Relaxed structures from a DFT study of interstitial N in AlN (P63mc)

They can include metastable forms and reference structures, such as a clean host or a free molecule. Learned potentials proposed many of the starting structures, and made any amorphous part.

A periodic cell (Al150N151, charge +1, net moment 2 μB), relaxed in r2SCAN:
301
Lattice="15.5355 0 0 -7.7677 13.4541 0 0 0 14.9367" pbc="T T T"
Al 3.106 1.794 -0.001
Al 1.554 4.481 -0.001
Al 4.658 4.481 -0.001
Al 3.106 7.168 0.002
Al -4.662 9.87 0
Al -1.554 9.867 -0.001
Al 7.766 9.867 -0.001
Al 0.007 12.559 -0.001
Al 6.205 12.559 -0.001
N 3.106 13.049 1.493
N -0.006 1.785 1.9
N 3.106 1.79 1.9
N 6.217 1.785 1.9
N 9.284 1.865 1.88
N 12.463 1.865 1.88
N -1.54 4.5 1.893
N 1.554 4.473 1.899
N 4.658 4.473 1.899
N 7.751 4.5 1.893
N 10.873 4.499 1.896
N -0.007 7.148 1.896
N 6.218 7.148 1.896
N -3.107 7.179 1.899
N 3.106 7.155 1.903
N 9.318 7.18 1.899
N 1.517 9.785 1.902
N 4.695 9.785 1.902
N -4.662 9.869 1.901
N -1.556 9.863 1.906
N 7.767 9.863 1.906
N 0.009 12.542 1.914
N 6.203 12.542 1.914
N -6.212 12.559 1.898
N -3.112 12.559 1.898
N 3.106 12.03 2.255
Al 1.554 0.898 2.49
Al 4.658 0.898 2.49
Al 7.769 0.9 2.494
Al 13.978 0.9 2.494
Al 10.873 1.186 2.514
Al 0.001 3.584 2.486
Al 3.106 3.581 2.49
Al 6.211 3.584 2.486
Al 9.297 3.645 2.487
Al 12.45 3.645 2.487
Al -1.558 6.278 2.491
Al 1.55 6.262 2.49
Al 4.661 6.262 2.49
Al 7.769 6.278 2.491
Al 10.873 6.293 2.488
Al -0.036 8.911 2.497
Al 3.106 8.934 2.501
Al 6.248 8.911 2.497
Al -3.115 8.97 2.492
Al 9.326 8.97 2.492
Al -4.662 11.66 2.49
Al -1.583 11.658 2.493
Al 7.795 11.658 2.493
Al 1.345 11.47 2.625
Al 4.867 11.471 2.625
N 1.552 0.893 4.389
N 4.66 0.893 4.389
N 7.77 0.888 4.393
N 10.873 0.886 4.358
N 13.977 0.888 4.393
N -0.004 3.583 4.386
N 3.106 3.583 4.39
N 6.215 3.583 4.386
N 9.321 3.585 4.387
N 12.425 3.585 4.386
N -1.559 6.274 4.39
N 1.55 6.272 4.391
N 4.662 6.272 4.391
N 7.771 6.274 4.39
N 10.873 6.279 4.387
N -3.11 8.968 4.391
N -0.008 8.955 4.398
N 3.106 8.963 4.403
N 6.219 8.955 4.398
N 9.322 8.968 4.391
N -4.662 11.658 4.389
N -1.56 11.657 4.393
N 7.771 11.657 4.393
N 1.511 11.623 4.467
N 4.701 11.623 4.467
Al 0.002 1.793 4.979
Al 3.106 1.791 4.981
Al 6.209 1.793 4.979
Al 9.311 1.794 4.989
Al 12.436 1.794 4.989
Al -1.552 4.483 4.982
Al 1.552 4.477 4.98
Al 4.659 4.477 4.98
Al 7.764 4.482 4.982
Al 10.873 4.489 4.979
Al -3.11 7.175 4.982
Al -0.005 7.16 4.989
Al 3.106 7.158 4.985
Al 6.217 7.16 4.989
Al 9.321 7.175 4.982
Al 1.544 9.822 5.032
Al 4.667 9.822 5.032
Al -4.662 9.865 4.983
Al -1.56 9.86 4.987
Al 7.772 9.86 4.987
Al 3.106 12.534 4.973
Al -6.209 12.556 4.984
Al -3.115 12.556 4.984
Al -0.029 12.56 5.02
Al 6.241 12.56 5.02
N -0.001 1.792 6.877
N 3.106 1.791 6.879
N 6.212 1.792 6.877
N 9.323 1.79 6.881
N 12.424 1.79 6.881
N -1.554 4.482 6.877
N 1.552 4.481 6.879
N 4.659 4.481 6.879
N 7.765 4.482 6.877
N 10.873 4.486 6.874
N -3.108 7.175 6.88
N -0.002 7.17 6.885
N 3.106 7.167 6.883
N 6.213 7.17 6.885
N 9.32 7.175 6.88
N -4.662 9.866 6.881
N -1.555 9.864 6.884
N 1.552 9.852 6.913
N 4.659 9.852 6.913
N 7.766 9.864 6.884
N -6.215 12.555 6.882
N -3.109 12.555 6.882
N -0.008 12.557 6.905
N 3.106 12.555 6.874
N 6.22 12.557 6.905
Al 1.553 0.896 7.471
Al 4.658 0.896 7.471
Al 7.76 0.9 7.474
Al 10.873 0.891 7.477
Al 13.987 0.9 7.474
Al 0 3.586 7.469
Al 3.106 3.584 7.47
Al 6.211 3.586 7.469
Al 9.321 3.592 7.464
Al 12.426 3.592 7.464
Al -1.557 6.276 7.471
Al 1.552 6.271 7.474
Al 4.66 6.271 7.474
Al 7.769 6.276 7.471
Al 10.873 6.281 7.469
Al -3.111 8.968 7.473
Al -0.011 8.959 7.484
Al 3.106 8.952 7.493
Al 6.222 8.959 7.484
Al 9.322 8.968 7.473
Al -4.662 11.659 7.474
Al -1.564 11.655 7.481
Al 1.551 11.656 7.477
Al 4.66 11.656 7.477
Al 7.775 11.655 7.481
N 1.553 0.896 9.37
N 4.659 0.896 9.37
N 7.761 0.9 9.365
N 10.873 0.898 9.38
N 13.986 0.9 9.365
N -0.001 3.588 9.368
N 3.106 3.587 9.369
N 6.212 3.588 9.368
N 9.319 3.596 9.358
N 12.428 3.596 9.358
N -1.555 6.281 9.368
N 1.552 6.277 9.372
N 4.659 6.277 9.372
N 7.767 6.281 9.368
N 10.873 6.283 9.366
N -3.109 8.971 9.371
N -0.006 8.967 9.378
N 3.106 8.962 9.383
N 6.218 8.967 9.378
N 9.321 8.971 9.371
N -4.662 11.661 9.373
N -1.559 11.658 9.375
N 1.555 11.661 9.382
N 4.656 11.661 9.382
N 7.771 11.658 9.375
Al 9.307 1.807 9.938
Al 12.44 1.807 9.938
Al 10.873 4.491 9.95
Al 0.003 1.797 9.959
Al 3.106 1.794 9.959
Al 6.208 1.797 9.959
Al -1.552 4.489 9.954
Al 1.553 4.483 9.959
Al 4.658 4.483 9.959
Al 7.763 4.488 9.954
Al -3.109 7.178 9.958
Al -0.002 7.172 9.962
Al 3.106 7.168 9.967
Al 6.213 7.172 9.962
Al 9.32 7.178 9.958
Al -4.662 9.867 9.961
Al -1.559 9.866 9.965
Al 1.55 9.858 9.956
Al 4.661 9.858 9.956
Al 7.77 9.866 9.965
Al -6.213 12.558 9.963
Al -3.111 12.558 9.963
Al -0.009 12.561 9.951
Al 3.106 12.558 9.969
Al 6.22 12.561 9.951
N 9.297 1.819 11.826
N 12.45 1.819 11.826
N 10.873 4.493 11.849
N 0.002 1.797 11.859
N 3.106 1.794 11.859
N 6.21 1.797 11.859
N -1.548 4.494 11.852
N 1.554 4.485 11.859
N 4.658 4.485 11.859
N 7.76 4.494 11.852
N -3.108 7.181 11.857
N 0.001 7.176 11.86
N 3.106 7.173 11.865
N 6.211 7.176 11.86
N 9.319 7.181 11.857
N -4.662 9.869 11.861
N -1.555 9.87 11.864
N 1.551 9.859 11.854
N 4.66 9.859 11.854
N 7.766 9.87 11.864
N -6.214 12.559 11.863
N -3.11 12.559 11.863
N -0.01 12.564 11.85
N 3.106 12.57 11.897
N 6.221 12.564 11.85
Al 1.554 0.9 12.448
Al 4.658 0.9 12.448
Al 7.763 0.904 12.438
Al 13.984 0.904 12.438
Al 10.873 0.968 12.359
Al 0 3.591 12.445
Al 3.106 3.587 12.447
Al 6.211 3.591 12.445
Al 9.314 3.608 12.433
Al 12.433 3.608 12.433
Al -1.554 6.284 12.443
Al 1.552 6.276 12.449
Al 4.659 6.276 12.449
Al 7.766 6.284 12.443
Al 10.873 6.287 12.443
Al -3.11 8.973 12.449
Al -0.005 8.966 12.446
Al 3.106 8.965 12.448
Al 6.217 8.966 12.446
Al 9.321 8.973 12.449
Al 1.523 11.646 12.411
Al 4.688 11.646 12.411
Al -4.662 11.662 12.449
Al -1.559 11.663 12.45
Al 7.771 11.663 12.45
N 10.873 1.007 14.228
N 1.55 0.898 14.349
N 4.661 0.898 14.349
N 7.774 0.898 14.347
N 13.973 0.898 14.347
N -0.002 3.588 14.346
N 3.106 3.586 14.347
N 6.214 3.588 14.346
N 9.314 3.618 14.333
N 12.433 3.618 14.333
N -1.554 6.288 14.342
N 1.552 6.277 14.349
N 4.659 6.277 14.349
N 7.766 6.288 14.342
N 10.873 6.292 14.344
N -3.108 8.976 14.349
N -0.001 8.971 14.347
N 6.213 8.971 14.347
N 9.319 8.976 14.349
N -4.662 11.663 14.349
N 1.548 11.657 14.321
N 4.664 11.657 14.321
N 3.106 8.97 14.354
N -1.548 11.665 14.355
N 7.76 11.665 14.355
Al 3.106 12.64 14.563
Al -0.002 1.795 14.935
Al 6.213 1.795 14.935
Al 9.314 1.831 14.902
Al 12.433 1.831 14.902
Al -1.547 4.499 14.928
Al 7.759 4.499 14.928
Al 10.873 4.503 14.925
Al -3.107 7.182 14.933
Al 0 7.173 14.932
Al 6.212 7.173 14.932
Al 9.318 7.182 14.933
Al 1.551 9.86 14.933
Al 4.66 9.86 14.933
Al -6.215 12.56 14.933
Al -3.109 12.56 14.933

A periodic cell (Al150N151, net moment 1 μB), relaxed in r2SCAN:
301
Lattice="15.5355 0 0 -7.7677 13.4541 0 0 0 14.9367" pbc="T T T"
Al 0 1.794 0
Al 9.32 1.794 0
Al 12.428 1.796 0.002
Al -1.554 4.484 0.003
Al 10.874 4.484 0.003
Al -3.108 7.174 0.004
Al 0.001 7.172 0.002
Al 9.319 7.172 0.002
Al -4.661 9.864 0.003
Al -1.554 9.864 0.003
Al 3.106 12.56 0.003
Al 6.214 12.56 0.003
N 4.66 4.396 1.782
N 0.001 1.796 1.901
N 3.102 1.772 1.887
N 6.218 1.772 1.887
N 9.319 1.796 1.901
N 12.428 1.797 1.901
N -1.552 4.484 1.903
N 1.563 4.488 1.898
N 7.757 4.488 1.898
N 10.872 4.484 1.903
N -3.108 7.173 1.903
N 0.008 7.171 1.906
N 3.099 7.189 1.859
N 6.221 7.189 1.859
N 9.312 7.171 1.906
N -4.662 9.861 1.903
N -1.554 9.861 1.903
N 1.551 9.868 1.895
N 4.66 9.868 1.898
N 7.768 9.868 1.895
N -3.108 12.546 1.898
N -6.215 12.55 1.896
N -0.001 12.55 1.896
N 3.107 12.561 1.903
N 6.213 12.561 1.903
Al 4.66 6.222 2.204
Al 1.55 0.888 2.485
Al 4.66 0.885 2.482
Al 7.77 0.888 2.485
Al 10.874 0.901 2.491
Al 13.981 0.901 2.491
Al 0.005 3.591 2.49
Al 3.11 3.565 2.469
Al 6.21 3.565 2.469
Al 9.315 3.591 2.49
Al 12.428 3.59 2.491
Al -1.551 6.277 2.488
Al 1.571 6.282 2.495
Al 7.749 6.282 2.495
Al 10.871 6.277 2.488
Al -3.108 8.966 2.491
Al 0.002 8.968 2.49
Al 3.105 8.974 2.483
Al 6.215 8.974 2.483
Al 9.317 8.968 2.49
Al -4.663 11.655 2.488
Al -1.553 11.655 2.488
Al 1.553 11.662 2.486
Al 4.66 11.663 2.492
Al 7.767 11.662 2.486
N 4.66 5.777 3.984
N 1.537 0.877 4.384
N 4.66 0.878 4.388
N 7.783 0.877 4.384
N 10.876 0.906 4.39
N 13.98 0.906 4.39
N 3.065 3.508 4.379
N 6.255 3.508 4.379
N 0.003 3.596 4.391
N 9.317 3.596 4.391
N 12.428 3.592 4.391
N -1.555 6.278 4.389
N 1.573 6.296 4.406
N 7.747 6.296 4.406
N 10.875 6.278 4.389
N -3.108 8.966 4.392
N -0.001 8.972 4.394
N 3.074 9.036 4.382
N 6.246 9.036 4.382
N 9.321 8.972 4.394
N -4.663 11.654 4.39
N -1.552 11.654 4.39
N 1.549 11.681 4.385
N 4.66 11.672 4.393
N 7.771 11.681 4.385
Al 3.085 1.741 4.982
Al 6.235 1.741 4.982
Al 0 1.797 4.977
Al 9.32 1.797 4.977
Al 12.428 1.8 4.98
Al 4.66 4.251 4.995
Al -1.554 4.485 4.98
Al 1.564 4.483 4.985
Al 7.756 4.483 4.985
Al 10.874 4.485 4.98
Al -3.108 7.174 4.98
Al -0.014 7.176 4.985
Al 9.333 7.176 4.985
Al -4.658 9.863 4.983
Al -1.558 9.863 4.983
Al 1.529 9.909 4.985
Al 4.66 9.878 4.987
Al 7.791 9.909 4.985
Al -3.108 12.542 4.98
Al -6.215 12.554 4.981
Al -0.001 12.554 4.981
Al 3.106 12.567 4.979
Al 6.214 12.567 4.979
N 4.66 6.62 5.07
Al 2.967 7.335 5.118
Al 6.353 7.335 5.118
N 0 1.796 6.878
N 3.101 1.778 6.882
N 6.219 1.778 6.882
N 9.32 1.796 6.878
N 12.428 1.799 6.88
N 4.66 4.419 6.87
N -1.555 4.487 6.881
N 1.555 4.491 6.886
N 7.765 4.491 6.886
N 10.875 4.487 6.881
N -3.108 7.177 6.879
N -0.018 7.178 6.884
N 9.338 7.178 6.884
N -4.659 9.867 6.882
N -1.557 9.867 6.882
N 1.541 9.891 6.886
N 4.66 9.874 6.892
N 7.779 9.891 6.886
N -6.211 12.559 6.881
N -3.108 12.551 6.879
N -0.004 12.559 6.881
N 3.104 12.565 6.881
N 6.216 12.565 6.881
N 3.013 7.246 6.987
N 6.307 7.246 6.987
Al 4.66 6.294 7.273
Al 1.549 0.894 7.474
Al 4.66 0.889 7.469
Al 7.771 0.894 7.474
Al 10.874 0.904 7.47
Al 13.981 0.904 7.47
Al -0.002 3.589 7.468
Al 3.099 3.573 7.48
Al 6.221 3.573 7.48
Al 9.322 3.589 7.468
Al 12.428 3.59 7.471
Al -1.562 6.279 7.474
Al 1.519 6.28 7.511
Al 7.801 6.28 7.511
Al 10.882 6.279 7.474
Al -3.108 8.969 7.472
Al -0.003 8.974 7.474
Al 3.092 9.019 7.524
Al 6.228 9.019 7.524
Al 9.323 8.974 7.474
Al -4.661 11.659 7.472
Al -1.554 11.659 7.472
Al 1.548 11.676 7.477
Al 4.66 11.674 7.472
Al 7.772 11.676 7.477
N 4.66 6.278 9.294
N 1.55 0.897 9.371
N 4.66 0.893 9.366
N 7.77 0.897 9.371
N 10.875 0.902 9.37
N 13.981 0.902 9.37
N -0.005 3.587 9.367
N 3.101 3.584 9.373
N 6.219 3.584 9.373
N 9.325 3.587 9.367
N 12.428 3.59 9.371
N -1.558 6.28 9.373
N 1.536 6.274 9.397
N 7.784 6.274 9.397
N 10.878 6.28 9.373
N -3.108 8.969 9.372
N -0.001 8.972 9.374
N 3.106 8.997 9.407
N 6.214 8.997 9.407
N 9.321 8.972 9.374
N -4.662 11.66 9.371
N -1.554 11.66 9.371
N 1.552 11.668 9.376
N 4.66 11.673 9.372
N 7.768 11.668 9.376
Al 4.66 4.505 9.925
Al 3.12 7.171 9.92
Al 6.2 7.171 9.92
Al -0.002 1.796 9.96
Al 3.107 1.79 9.954
Al 6.213 1.79 9.954
Al 9.322 1.796 9.96
Al 12.428 1.797 9.96
Al -1.555 4.486 9.961
Al 1.547 4.48 9.961
Al 7.773 4.48 9.961
Al 10.875 4.486 9.961
Al -3.108 7.176 9.965
Al -0.008 7.179 9.97
Al 9.328 7.179 9.97
Al -4.66 9.867 9.962
Al -1.555 9.867 9.962
Al 1.545 9.876 9.974
Al 4.66 9.887 9.98
Al 7.775 9.876 9.974
Al -6.213 12.56 9.963
Al -3.108 12.555 9.959
Al -0.003 12.56 9.963
Al 3.106 12.564 9.963
Al 6.214 12.564 9.963
N 3.106 1.785 11.849
N 6.214 1.785 11.849
N 4.66 4.486 11.842
N 3.11 7.175 11.842
N 6.21 7.175 11.842
N -0.002 1.795 11.859
N 9.322 1.795 11.859
N 12.428 1.796 11.86
N -1.555 4.486 11.861
N 1.546 4.481 11.853
N 7.774 4.481 11.853
N 10.875 4.486 11.861
N -3.108 7.175 11.864
N -0.007 7.179 11.865
N 9.327 7.179 11.865
N -4.66 9.866 11.861
N -1.556 9.866 11.861
N 1.545 9.871 11.867
N 4.66 9.878 11.87
N 7.775 9.871 11.867
N -6.214 12.556 11.86
N -3.108 12.553 11.857
N -0.002 12.556 11.86
N 3.106 12.561 11.862
N 6.214 12.561 11.862
Al 1.552 0.896 12.445
Al 4.66 0.893 12.441
Al 7.768 0.896 12.445
Al 3.1 3.581 12.418
Al 6.219 3.581 12.418
Al 1.552 6.278 12.428
Al 4.66 6.279 12.431
Al 7.767 6.278 12.428
Al 3.105 8.972 12.431
Al 6.215 8.972 12.431
Al -4.661 11.659 12.449
Al -1.555 11.659 12.449
Al 10.874 0.9 12.451
Al 13.981 0.9 12.451
Al -0.002 3.587 12.45
Al 9.322 3.587 12.45
Al 12.428 3.589 12.45
Al -1.555 6.278 12.454
Al 10.875 6.278 12.454
Al -3.108 8.969 12.452
Al -0.004 8.97 12.454
Al 9.324 8.97 12.454
Al 1.553 11.664 12.452
Al 4.66 11.668 12.455
Al 7.767 11.664 12.452
N 1.548 0.891 14.344
N 4.66 0.89 14.34
N 7.772 0.891 14.344
N 10.875 0.899 14.35
N 13.981 0.899 14.35
N -0.002 3.587 14.35
N 3.089 3.569 14.31
N 6.231 3.569 14.31
N 9.322 3.587 14.35
N 1.548 6.275 14.33
N 7.772 6.275 14.33
N 3.105 8.977 14.332
N 6.215 8.977 14.332
N -4.662 11.656 14.348
N -1.554 11.656 14.348
N 1.555 11.662 14.349
N 7.765 11.662 14.349
N 12.428 3.589 14.35
N -1.555 6.278 14.354
N 4.66 6.271 14.35
N 10.875 6.278 14.354
N -3.108 8.968 14.351
N -0.001 8.967 14.352
N 9.321 8.967 14.352
N 4.66 11.665 14.353
Al 3.103 1.784 14.925
Al 6.217 1.784 14.925
Al 4.66 4.435 14.856
Al 1.556 4.483 14.926
Al 7.764 4.483 14.926
Al 3.088 7.187 14.896
Al 6.231 7.187 14.896
Al 1.552 9.869 14.932
Al 4.66 9.868 14.929
Al 7.768 9.869 14.932
Al -6.215 12.554 14.935
Al -3.108 12.552 14.935
Al -0.001 12.554 14.935

A periodic cell (Al150N151, charge -1), relaxed in r2SCAN:
301
Lattice="15.5355 0 0 -7.7677 13.4541 0 0 0 14.9367" pbc="T T T"
Al 0.001 1.794 0.004
Al 9.322 1.793 0.003
Al 12.43 1.793 0.004
Al -1.552 4.483 0.005
Al 10.876 4.484 0.003
Al -3.108 7.176 0.002
Al -4.664 9.866 0.002
Al -1.557 9.868 0.005
Al -6.216 12.558 0.002
Al -3.109 12.56 0.002
Al -0.001 12.558 0.002
Al 3.109 12.556 0.005
Al 6.214 12.555 0.004
N 4.67 4.429 1.796
N 6.267 7.195 1.796
N 0.001 1.796 1.903
N 3.106 1.793 1.895
N 6.219 1.786 1.891
N 9.324 1.791 1.901
N 12.431 1.792 1.903
N -1.55 4.484 1.904
N 1.56 4.492 1.895
N 7.765 4.486 1.896
N 10.879 4.483 1.901
N -3.106 7.178 1.898
N 0 7.179 1.896
N 3.118 7.169 1.89
N 9.33 7.175 1.891
N -4.663 9.868 1.9
N -1.559 9.869 1.904
N 1.55 9.864 1.896
N 4.658 9.857 1.895
N 7.767 9.867 1.895
N -6.217 12.558 1.901
N -3.11 12.558 1.9
N -0.002 12.554 1.898
N 3.109 12.554 1.904
N 6.212 12.555 1.903
Al 4.716 6.246 2.296
Al 1.557 0.9 2.49
Al 4.664 0.901 2.489
Al 7.768 0.896 2.491
Al 10.877 0.894 2.493
Al 13.984 0.895 2.493
Al 0.011 3.593 2.495
Al 3.127 3.598 2.475
Al 6.21 3.584 2.504
Al 9.319 3.589 2.492
Al 12.431 3.587 2.493
Al -1.554 6.28 2.487
Al 1.558 6.285 2.495
Al 7.769 6.284 2.504
Al 10.876 6.279 2.491
Al 6.215 8.947 2.475
Al -3.112 8.97 2.492
Al -0.004 8.971 2.491
Al 3.103 8.962 2.495
Al 9.319 8.964 2.489
Al 4.661 11.648 2.495
Al -4.663 11.661 2.49
Al -1.557 11.663 2.492
Al 1.552 11.66 2.487
Al 7.766 11.655 2.49
N 5.153 5.994 4.028
N 1.557 0.901 4.389
N 4.659 0.893 4.39
N 7.78 0.88 4.388
N 10.883 0.892 4.392
N 13.987 0.894 4.392
N 6.255 3.511 4.402
N 0.013 3.596 4.396
N 3.12 3.609 4.376
N 9.338 3.578 4.389
N 12.437 3.583 4.392
N -1.579 6.276 4.385
N 1.475 6.304 4.388
N 7.854 6.281 4.402
N 10.895 6.275 4.388
N 6.202 8.947 4.376
N -3.115 8.973 4.393
N -0.022 8.982 4.397
N 3.045 9.024 4.388
N 9.324 8.972 4.39
N 4.659 11.645 4.396
N -4.665 11.662 4.389
N -1.561 11.665 4.393
N 1.543 11.683 4.385
N 7.765 11.655 4.389
Al 0.006 1.8 4.978
Al 3.113 1.811 4.974
Al 6.229 1.765 4.992
Al 9.325 1.789 4.978
Al 12.433 1.791 4.98
Al -1.549 4.485 4.98
Al 1.575 4.513 4.987
Al 4.696 4.478 5.002
Al 7.773 4.481 4.973
Al 10.881 4.483 4.978
Al 6.237 7.148 5.002
Al -3.114 7.178 4.983
Al -0.061 7.185 4.988
Al 9.353 7.176 4.992
Al 4.646 9.833 4.987
Al -4.669 9.872 4.981
Al -1.571 9.876 4.986
Al 1.515 9.914 4.988
Al 7.755 9.852 4.974
Al 6.212 12.549 4.978
Al -6.218 12.559 4.978
Al -3.116 12.561 4.981
Al -0.006 12.561 4.983
Al 3.109 12.553 4.98
Al 2.849 7.324 5.139
N 4.362 6.451 5.224
N -0.001 1.795 6.879
N 3.1 1.788 6.876
N 6.227 1.766 6.892
N 9.328 1.786 6.88
N 12.432 1.792 6.881
N 4.688 4.395 6.921
N -1.553 4.486 6.883
N 1.555 4.496 6.891
N 7.783 4.475 6.883
N 10.884 4.482 6.88
N -3.112 7.18 6.884
N -0.044 7.183 6.889
N 6.305 7.197 6.921
N 9.352 7.178 6.892
N -4.664 9.871 6.881
N -1.566 9.873 6.886
N 1.525 9.9 6.889
N 4.651 9.859 6.891
N 7.769 9.875 6.876
N -6.217 12.559 6.878
N -3.113 12.557 6.881
N -0.006 12.559 6.884
N 3.106 12.556 6.883
N 6.213 12.557 6.879
N 2.946 7.268 7.036
Al 4.628 6.297 7.22
Al 1.553 0.897 7.465
Al 4.659 0.9 7.467
Al 7.774 0.892 7.476
Al 10.879 0.895 7.47
Al 13.984 0.895 7.468
Al 0.004 3.588 7.467
Al 3.115 3.584 7.477
Al 6.234 3.566 7.48
Al 9.33 3.583 7.465
Al 12.432 3.584 7.47
Al -1.574 6.278 7.48
Al 1.49 6.279 7.532
Al 7.797 6.272 7.48
Al 10.882 6.275 7.476
Al -3.115 8.972 7.473
Al -0.013 8.976 7.479
Al 3.074 9.023 7.532
Al 6.222 8.964 7.477
Al 9.318 8.969 7.467
Al -4.665 11.663 7.469
Al -1.56 11.666 7.473
Al 1.544 11.677 7.48
Al 4.662 11.657 7.467
Al 7.767 11.66 7.465
N 4.651 6.284 9.29
N 1.551 0.895 9.367
N 4.658 0.895 9.368
N 7.774 0.894 9.375
N 10.879 0.896 9.371
N 13.983 0.896 9.369
N -0.007 3.583 9.369
N 3.095 3.582 9.376
N 6.23 3.577 9.38
N 9.333 3.58 9.366
N 12.431 3.585 9.371
N -1.564 6.278 9.38
N 1.516 6.268 9.415
N 7.785 6.269 9.38
N 10.88 6.275 9.375
N -3.111 8.97 9.374
N -0.007 8.973 9.38
N 3.098 9.007 9.415
N 6.213 8.982 9.376
N 9.321 8.972 9.368
N -4.663 11.661 9.37
N -1.557 11.663 9.374
N 1.549 11.669 9.38
N 4.661 11.668 9.369
N 7.768 11.663 9.367
Al 4.663 4.507 9.902
Al 3.113 7.172 9.904
Al 6.195 7.162 9.902
Al 0 1.792 9.958
Al 3.106 1.793 9.954
Al 6.215 1.791 9.955
Al 9.325 1.792 9.96
Al 12.431 1.792 9.96
Al -1.554 4.483 9.963
Al 1.546 4.477 9.967
Al 7.778 4.478 9.951
Al 10.878 4.482 9.96
Al -3.112 7.176 9.966
Al -0.016 7.18 9.98
Al 9.324 7.176 9.955
Al -4.665 9.868 9.959
Al -1.56 9.87 9.963
Al 1.541 9.878 9.98
Al 4.664 9.876 9.967
Al 7.768 9.867 9.954
Al -6.216 12.558 9.958
Al -3.111 12.559 9.959
Al -0.003 12.56 9.966
Al 3.108 12.558 9.963
Al 6.215 12.558 9.958
N 4.662 4.485 11.828
N 7.779 4.478 11.845
N 3.105 7.176 11.832
N 6.214 7.174 11.828
N -0.001 1.793 11.859
N 3.106 1.786 11.852
N 6.215 1.784 11.852
N 9.324 1.792 11.861
N 12.43 1.793 11.861
N -1.554 4.484 11.863
N 1.546 4.48 11.861
N 10.878 4.483 11.861
N -3.108 7.177 11.865
N -0.01 7.181 11.874
N 9.33 7.18 11.852
N -4.661 9.869 11.859
N -1.559 9.869 11.863
N 1.543 9.872 11.874
N 4.661 9.875 11.861
N 7.774 9.871 11.852
N -6.215 12.558 11.858
N -3.109 12.556 11.859
N -0.002 12.556 11.865
N 3.107 12.558 11.863
N 6.214 12.558 11.859
Al 1.554 0.897 12.447
Al 4.66 0.897 12.445
Al 7.768 0.898 12.448
Al 3.108 3.586 12.419
Al 6.219 3.586 12.413
Al 9.323 3.586 12.449
Al 1.556 6.281 12.43
Al 4.659 6.279 12.412
Al 7.771 6.275 12.413
Al 10.874 6.278 12.448
Al 3.106 8.966 12.43
Al 6.216 8.969 12.419
Al 9.321 8.969 12.445
Al -4.663 11.661 12.449
Al 7.768 11.66 12.447
Al 10.876 0.896 12.452
Al 13.983 0.896 12.45
Al -0.001 3.586 12.452
Al 12.429 3.587 12.452
Al -1.557 6.277 12.455
Al -3.11 8.971 12.451
Al -0.007 8.973 12.457
Al -1.557 11.662 12.451
Al 1.553 11.663 12.455
Al 4.661 11.661 12.452
N 1.552 0.896 14.347
N 4.661 0.897 14.344
N 7.771 0.894 14.346
N 3.097 3.579 14.313
N 6.23 3.577 14.307
N 9.326 3.585 14.349
N 1.553 6.28 14.335
N 4.664 6.276 14.323
N 7.785 6.269 14.307
N 10.879 6.276 14.346
N -3.109 8.971 14.35
N 3.105 8.969 14.335
N 6.217 8.982 14.313
N 9.321 8.969 14.344
N -4.662 11.661 14.348
N -1.556 11.661 14.35
N 7.768 11.662 14.347
N 10.877 0.896 14.351
N 13.983 0.896 14.351
N -0.001 3.587 14.351
N 12.431 3.586 14.351
N -1.555 6.277 14.353
N -0.005 8.972 14.353
N 1.554 11.662 14.353
N 4.661 11.661 14.351
Al 3.107 1.796 14.932
Al 6.217 1.796 14.931
Al 1.559 4.486 14.928
Al 4.667 4.457 14.87
Al 7.765 4.486 14.928
Al 0.001 7.176 14.935
Al 3.107 7.175 14.916
Al 6.241 7.183 14.87
Al 9.321 7.171 14.931
Al 1.554 9.865 14.935
Al 4.662 9.86 14.928
Al 7.766 9.865 14.932
